Relaxed structures from a DFT study of interstitial Ta in Si (Fd-3m)

They can include metastable forms and reference structures, such as a clean host or a free molecule. Learned potentials proposed many of the starting structures, and made any amorphous part.

A periodic cell (Si256Ta, net moment 1 μB), relaxed in r2SCAN:
257
Lattice="-10.8885 10.8885 10.8885 10.8885 -10.8885 10.8885 10.8885 10.8885 -10.8885" pbc="T T T"
Si 10.912 8.149 -8.143
Si 9.522 6.814 -6.799
Si 6.792 9.514 -6.791
Si 5.441 5.442 -5.443
Si 8.158 8.162 -5.44
Si 9.525 4.082 -4.081
Si 6.801 6.802 -4.08
Si 12.234 6.786 -4.064
Si 4.075 9.525 -4.078
Si 9.522 9.521 -4.092
Si 6.792 12.232 -4.069
Si 10.886 2.721 -2.721
Si 2.721 5.444 -2.722
Si 8.164 5.443 -2.721
Si 13.61 5.434 -2.712
Si 5.441 8.165 -2.72
Si 10.881 8.169 -2.72
Si 2.718 10.887 -2.719
Si 8.169 10.88 -2.719
Si 5.439 13.61 -2.718
Si 2.723 16.331 -2.724
Si 9.525 1.36 -1.36
Si 6.805 4.081 -1.359
Si 12.246 4.077 -1.354
Si 4.08 6.805 -1.359
Si 9.525 6.803 -1.36
Si 1.357 9.527 -1.359
Si 6.804 9.524 -1.359
Si 4.081 12.246 -1.358
Si 1.364 14.97 -1.361
Si 10.887 0.001 0.001
Si 16.325 0.007 -0.004
Si 8.164 2.72 0.002
Si 13.608 2.719 0.003
Si 2.768 2.752 -0.03
Si 5.448 5.449 0
Si 10.886 5.443 0.001
Si 2.719 8.166 0.002
Si 8.167 8.165 0.002
Si -0.002 10.889 0.001
Si 5.444 10.886 0
Si 2.723 13.609 0.001
Si 0.007 16.33 0.003
Si 1.376 1.438 1.285
Si 17.681 1.379 1.343
Si 9.527 -1.36 1.361
Si 14.972 -1.359 1.362
Si 6.803 1.359 1.363
Si 12.248 1.359 1.364
Si 4.097 4.096 1.379
Si 9.525 4.082 1.362
Si 14.964 4.089 1.359
Si 1.358 6.805 1.362
Si 6.807 6.807 1.364
Si 12.245 6.808 1.36
Si -1.359 9.528 1.364
Si 4.082 9.527 1.362
Si 9.527 9.528 1.361
Si 1.359 12.25 1.361
Si 6.806 12.248 1.36
Si -1.36 14.974 1.363
Si 4.085 14.97 1.359
Si 1.366 17.703 1.356
Si 10.888 -2.721 2.721
Si 16.323 -2.725 2.729
Ta 0 0 2.723
Si 2.739 -0.024 2.746
Si 8.166 0 2.722
Si 13.609 -0.002 2.724
Si 18.972 0.002 2.72
Si 5.446 2.719 2.73
Si 10.887 2.721 2.721
Si 16.325 2.726 2.715
Si -0.003 2.805 2.72
Si 8.166 5.444 2.724
Si 13.606 5.448 2.72
Si 2.724 5.454 2.729
Si 0.001 8.168 2.724
Si 5.447 8.17 2.723
Si 10.887 8.168 2.722
Si -2.722 10.889 2.721
Si 2.72 10.889 2.721
Si 8.167 10.889 2.722
Si -0.001 13.61 2.722
Si 5.445 13.61 2.72
Si -2.719 16.33 2.73
Si 2.719 16.331 2.715
Si 9.525 -4.08 4.08
Si 6.802 -1.359 4.081
Si 12.248 -1.363 4.085
Si -1.438 1.438 4.099
Si 4.074 1.366 4.089
Si 9.527 1.361 4.082
Si 14.972 1.36 4.081
Si 1.374 4.096 4.097
Si 6.807 4.083 4.087
Si 12.249 4.081 4.08
Si -1.36 6.805 4.081
Si 4.088 6.812 4.086
Si 9.527 6.806 4.084
Si -4.082 9.527 4.08
Si 1.362 9.528 4.085
Si 6.807 9.53 4.083
Si -1.362 12.25 4.082
Si 4.08 12.251 4.08
Si -4.084 14.97 4.087
Si 1.358 14.974 4.081
Si 1.451 -1.451 4.174
Si 10.885 -5.441 5.44
Si 8.164 -2.719 5.441
Si 13.607 -2.725 5.447
Si 5.446 0.007 5.442
Si 10.888 0.001 5.443
Si 16.323 -0.007 5.447
Si 2.725 2.73 5.448
Si 8.168 2.721 5.445
Si 13.611 2.72 5.442
Si -5.444 5.444 5.444
Si 5.446 5.447 5.446
Si 10.889 5.441 5.441
Si 0.006 5.454 5.447
Si -2.721 8.166 5.442
Si 2.725 8.169 5.447
Si 8.168 8.169 5.445
Si -5.442 10.887 5.441
Si -0.002 10.889 5.443
Si 5.44 10.891 5.44
Si -2.722 13.609 5.445
Si 2.718 13.612 5.441
Si -0.008 16.331 5.441
Si 2.784 -2.785 5.507
Si 0.023 -0.024 5.462
Si -2.753 2.752 5.491
Si 9.525 -6.8 6.798
Si 6.805 -4.08 6.802
Si 12.245 -4.084 6.806
Si 9.525 -1.357 6.802
Si 4.102 -1.346 6.825
Si 1.367 1.366 6.796
Si 6.806 1.363 6.807
Si 12.249 1.361 6.805
Si -1.344 4.096 6.819
Si 4.085 4.087 6.808
Si 9.53 4.081 6.803
Si 14.971 4.081 6.803
Si -4.081 6.805 6.803
Si 1.363 6.812 6.811
Si 6.807 6.808 6.805
Si 12.252 6.8 6.798
Si -6.8 9.525 6.798
Si -1.361 9.527 6.805
Si 4.084 9.532 6.806
Si 9.528 9.53 6.806
Si -4.081 12.246 6.803
Si 1.357 12.251 6.802
Si 6.799 12.251 6.798
Si 4.08 14.971 6.802
Si 8.165 -5.44 8.163
Si 5.453 -2.722 8.176
Si 10.885 -2.718 8.163
Si 2.719 0.007 8.169
Si 8.167 0.002 8.168
Si 0.008 2.719 8.169
Si 5.445 2.724 8.168
Si 10.89 2.722 8.167
Si -2.722 5.449 8.171
Si 2.723 5.447 8.168
Si 8.166 5.44 8.162
Si -5.443 8.165 8.164
Si 0 8.17 8.169
Si 5.444 8.167 8.167
Si 10.895 8.164 8.157
Si -2.723 10.886 8.167
Si 2.717 10.891 8.163
Si 8.162 10.895 8.159
Si -5.441 13.61 8.162
Si 5.44 13.611 8.163
Si 9.508 -9.509 9.515
Si 6.797 -6.798 9.52
Si 12.236 -6.801 9.524
Si 4.08 -4.08 9.528
Si 9.525 -4.076 9.522
Si 1.358 -1.359 9.525
Si 6.811 -1.358 9.534
Si -1.36 1.359 9.526
Si 4.085 1.363 9.529
Si 9.528 1.363 9.528
Si -4.082 4.081 9.527
Si 1.364 4.083 9.53
Si 6.806 4.083 9.529
Si -6.803 6.802 9.524
Si -1.359 6.807 9.53
Si 4.083 6.808 9.53
Si 9.545 6.791 9.515
Si -9.514 9.514 9.515
Si -4.082 9.524 9.527
Si 1.361 9.53 9.529
Si 6.801 9.54 9.524
Si -6.792 12.231 9.515
Si 4.076 12.251 9.522
Si 8.154 -8.155 10.877
Si 5.44 -5.44 10.888
Si 10.881 -5.437 10.885
Si 2.718 -2.719 10.887
Si 8.169 -2.72 10.892
Si -0.001 0 10.889
Si 5.445 0.002 10.89
Si -2.721 2.72 10.887
Si 2.723 2.721 10.89
Si 8.168 2.724 10.89
Si -5.443 5.443 10.887
Si 0.002 5.444 10.889
Si 5.439 5.44 10.889
Si 8.136 8.12 10.859
Si -8.163 8.162 10.88
Si -2.721 8.165 10.889
Si 2.722 8.169 10.89
Si -5.442 10.88 10.892
Si 9.508 -6.793 12.231
Si 6.799 -4.076 12.248
Si 4.08 -1.357 12.248
Si 1.36 1.361 12.25
Si -1.361 4.082 12.248
Si -4.082 6.803 12.248
Si -6.815 9.521 12.244
Si 9.45 9.512 12.173
Si 6.806 1.363 12.251
Si 4.081 4.081 12.253
Si 1.361 6.806 12.25
Si 6.792 6.791 12.268
Si 8.162 -5.437 13.604
Si 5.44 -2.718 13.608
Si 2.72 0.001 13.61
Si -0.002 2.721 13.61
Si 5.444 2.722 13.613
Si -2.722 5.443 13.608
Si 2.718 5.441 13.612
Si -5.443 8.169 13.604
Si 6.801 -6.801 14.959
Si 4.084 -4.084 14.968
Si 1.362 -1.363 14.971
Si -1.359 1.359 14.971
Si 4.082 1.361 14.972
Si -4.077 4.077 14.969
Si 1.357 4.081 14.972
Si -6.787 6.786 14.957
Si 4.075 6.8 14.974
Si 2.725 -2.725 16.33
Si 0.001 -0.002 16.331
Si -2.72 2.719 16.331
Si 2.719 2.72 16.334
Si -5.435 5.434 16.333
Si 1.358 1.36 17.695
Si 4.08 4.081 17.694
Si 2.724 -0.007 19.046
Si -0.008 2.726 19.048
Si -0.003 0.002 21.695

A periodic cell (Si256Ta, charge -1), relaxed in r2SCAN:
257
Lattice="-10.8885 10.8885 10.8885 10.8885 -10.8885 10.8885 10.8885 10.8885 -10.8885" pbc="T T T"
Si 9.519 6.809 -6.797
Si 6.809 9.52 -6.797
Si 5.441 5.442 -5.441
Si 8.16 8.161 -5.438
Si 4.08 4.08 -4.082
Si 9.525 4.08 -4.08
Si 14.968 4.084 -4.086
Si 6.802 6.803 -4.081
Si 12.233 6.797 -4.074
Si 4.079 9.525 -4.08
Si 9.519 9.52 -4.087
Si 6.796 12.233 -4.074
Si 4.084 14.969 -4.086
Si 10.884 2.72 -2.72
Si 16.33 2.725 -2.725
Si 8.163 5.442 -2.719
Si 13.607 5.442 -2.72
Si 5.441 8.164 -2.719
Si 10.877 8.167 -2.72
Si 2.719 10.885 -2.72
Si 8.167 10.878 -2.72
Si 5.442 13.608 -2.72
Si 2.724 16.33 -2.725
Si 9.525 1.359 -1.359
Si 14.968 1.363 -1.364
Si 6.804 4.081 -1.358
Si 12.246 4.081 -1.359
Si 4.08 6.804 -1.358
Si 9.525 6.802 -1.357
Si 1.358 9.526 -1.359
Si 6.802 9.525 -1.357
Si 4.081 12.246 -1.359
Si 1.363 14.968 -1.364
Si 10.888 0 0.002
Si 16.33 0.011 0.001
Si 8.162 2.718 0.004
Si 13.608 2.723 -0.001
Si 2.754 2.754 -0.032
Si 5.446 5.446 0.003
Si 10.884 5.442 0.002
Si 2.718 8.162 0.004
Si 8.165 8.165 0.002
Si -0.001 10.889 0.002
Si 5.442 10.885 0.002
Si 2.723 13.609 -0.001
Si 0.01 16.331 0.001
Si 1.419 1.42 1.303
Si 9.526 -1.361 1.362
Si 14.977 -1.358 1.364
Si 6.799 1.358 1.364
Si 12.249 1.361 1.362
Si 17.697 1.369 1.354
Si 4.091 4.092 1.377
Si 9.525 4.081 1.364
Si 14.967 4.086 1.359
Si 1.358 6.8 1.364
Si 6.806 6.807 1.365
Si 12.247 6.808 1.36
Si -1.361 9.527 1.362
Si 4.08 9.526 1.364
Si 9.527 9.528 1.361
Si 6.807 12.247 1.36
Si 1.36 12.25 1.362
Si -1.359 14.977 1.364
Si 4.086 14.968 1.359
Si 1.368 17.698 1.354
Si 10.888 -2.72 2.722
Si 16.33 -2.721 2.733
Ta -0.001 0 2.722
Si 2.766 0 2.722
Si 8.165 0 2.722
Si 13.611 0 2.722
Si 19.009 0 2.722
Si 5.446 2.721 2.733
Si 10.888 2.72 2.722
Si 16.33 2.721 2.712
Si -0.001 2.767 2.722
Si 2.721 5.446 2.733
Si 8.168 5.446 2.726
Si 13.608 5.446 2.719
Si -0.001 8.165 2.722
Si 5.446 8.168 2.726
Si 10.888 8.168 2.722
Si -2.721 10.889 2.722
Si 2.72 10.889 2.722
Si 8.168 10.889 2.722
Si -0.001 13.612 2.722
Si 5.446 13.609 2.719
Si -2.722 16.331 2.733
Si 2.721 16.331 2.712
Si -0.001 19.01 2.722
Si 9.525 -4.081 4.081
Si 14.968 -4.086 4.086
Si 1.419 -1.42 4.142
Si 6.799 -1.358 4.081
Si 12.249 -1.361 4.083
Si -1.42 1.42 4.142
Si 4.079 1.369 4.091
Si 9.526 1.361 4.083
Si 14.977 1.358 4.081
Si 1.368 4.079 4.091
Si 6.808 4.086 4.086
Si 12.251 4.081 4.081
Si -1.359 6.8 4.081
Si 4.086 6.809 4.085
Si 9.529 6.808 4.085
Si -4.082 9.526 4.081
Si 1.36 9.527 4.083
Si 6.807 9.53 4.085
Si -1.361 12.25 4.083
Si 4.08 12.251 4.081
Si -4.087 14.968 4.085
Si 1.358 14.977 4.081
Si 10.884 -5.442 5.442
Si 8.162 -2.718 5.441
Si 13.608 -2.723 5.445
Si 5.446 0.011 5.444
Si 10.888 0 5.443
Si 16.33 -0.011 5.444
Si 8.168 2.723 5.445
Si 13.614 2.718 5.441
Si 0.01 5.446 5.444
Si 5.446 5.447 5.447
Si 10.891 5.442 5.442
Si -2.719 8.162 5.441
Si 2.723 8.168 5.445
Si 8.17 8.17 5.448
Si -5.443 10.885 5.442
Si -0.001 10.889 5.443
Si 5.442 10.892 5.442
Si -2.724 13.609 5.445
Si 2.718 13.615 5.441
Si -0.011 16.331 5.444
Si 2.754 -2.754 5.477
Si -0.001 0 5.489
Si 2.727 2.728 5.45
Si -2.755 2.754 5.476
Si 9.525 -6.802 6.802
Si 6.804 -4.08 6.803
Si 12.246 -4.081 6.804
Si 9.525 -1.359 6.803
Si 4.091 -1.345 6.814
Si 1.368 1.369 6.801
Si 6.808 1.363 6.808
Si 12.251 1.359 6.803
Si -1.346 4.092 6.814
Si 4.085 4.086 6.808
Si 9.53 4.081 6.804
Si -4.081 6.804 6.803
Si 1.363 6.809 6.808
Si 6.807 6.808 6.807
Si 12.251 6.802 6.802
Si -6.803 9.525 6.802
Si -1.359 9.526 6.803
Si 4.081 9.531 6.804
Si 9.53 9.53 6.811
Si -4.082 12.246 6.804
Si 1.358 12.251 6.803
Si 6.802 12.252 6.802
Si 8.163 -5.442 8.164
Si 13.607 -5.442 8.165
Si 5.446 -2.719 8.168
Si 10.884 -2.72 8.164
Si 2.721 0.011 8.168
Si 8.168 0.004 8.169
Si 0.01 2.721 8.168
Si 5.446 2.725 8.169
Si 10.891 2.72 8.164
Si -2.72 5.446 8.168
Si 2.724 5.447 8.169
Si 8.169 5.442 8.165
Si -5.442 8.164 8.164
Si 0.003 8.168 8.169
Si 5.442 8.17 8.165
Si 10.899 8.167 8.165
Si -2.721 10.885 8.164
Si 2.719 10.892 8.164
Si 8.167 10.899 8.165
Si -5.443 13.608 8.165
Si 9.519 -9.52 9.532
Si 6.802 -6.803 9.525
Si 12.233 -6.797 9.519
Si 4.08 -4.08 9.527
Si 9.525 -4.08 9.525
Si 1.358 -1.358 9.522
Si 6.807 -1.358 9.529
Si -1.359 1.358 9.522
Si 4.086 1.363 9.531
Si 9.529 1.363 9.53
Si -4.081 4.081 9.527
Si 1.363 4.086 9.531
Si 6.807 4.084 9.53
Si -6.804 6.803 9.525
Si -1.358 6.807 9.529
Si 4.084 6.808 9.53
Si 9.543 6.797 9.519
Si -9.52 9.52 9.532
Si -4.08 9.525 9.525
Si 1.362 9.53 9.53
Si 6.796 9.544 9.519
Si -6.797 12.233 9.519
Si 8.16 -8.161 10.883
Si 5.441 -5.442 10.886
Si 10.877 -5.442 10.889
Si 2.718 -2.718 10.885
Si 8.165 -2.72 10.888
Si -0.001 0 10.888
Si 5.446 0.004 10.891
Si -2.719 2.718 10.885
Si 2.723 2.723 10.891
Si 8.17 2.726 10.892
Si -5.442 5.442 10.886
Si 0.003 5.446 10.891
Si 5.442 5.442 10.892
Si 8.134 8.134 10.857
Si -8.161 8.161 10.883
Si -2.721 8.165 10.888
Si 2.726 8.17 10.892
Si -5.443 10.878 10.889
Si 9.519 -6.809 12.242
Si 6.802 -4.08 12.248
Si 4.08 -1.359 12.248
Si 1.36 1.361 12.249
Si -1.359 4.081 12.248
Si -4.08 6.802 12.248
Si -6.81 9.52 12.242
Si 9.468 9.469 12.191
Si 6.807 1.363 12.252
Si 4.081 4.081 12.253
Si 1.362 6.808 12.252
Si 6.796 6.797 12.266
Si 8.167 -5.442 13.6
Si 5.442 -2.72 13.607
Si 2.72 0 13.611
Si -0.001 2.72 13.611
Si 5.442 2.72 13.614
Si -2.721 5.442 13.607
Si 2.719 5.442 13.614
Si -5.443 8.167 13.6
Si 6.796 -6.797 14.956
Si 4.081 -4.081 14.969
Si 1.36 -1.361 14.972
Si -1.361 1.361 14.972
Si 4.08 1.359 14.974
Si -4.082 4.081 14.969
Si 1.358 4.081 14.974
Si -6.797 6.797 14.956
Si 5.442 -5.442 16.33
Si 2.723 -2.723 16.331
Si -0.001 0 16.334
Si -2.724 2.723 16.331
Si 2.718 2.718 16.337
Si -5.443 5.442 16.33
Si 1.358 1.358 17.7
Si 2.721 -0.011 19.053
Si -0.011 2.721 19.053
Si -0.001 0 21.732
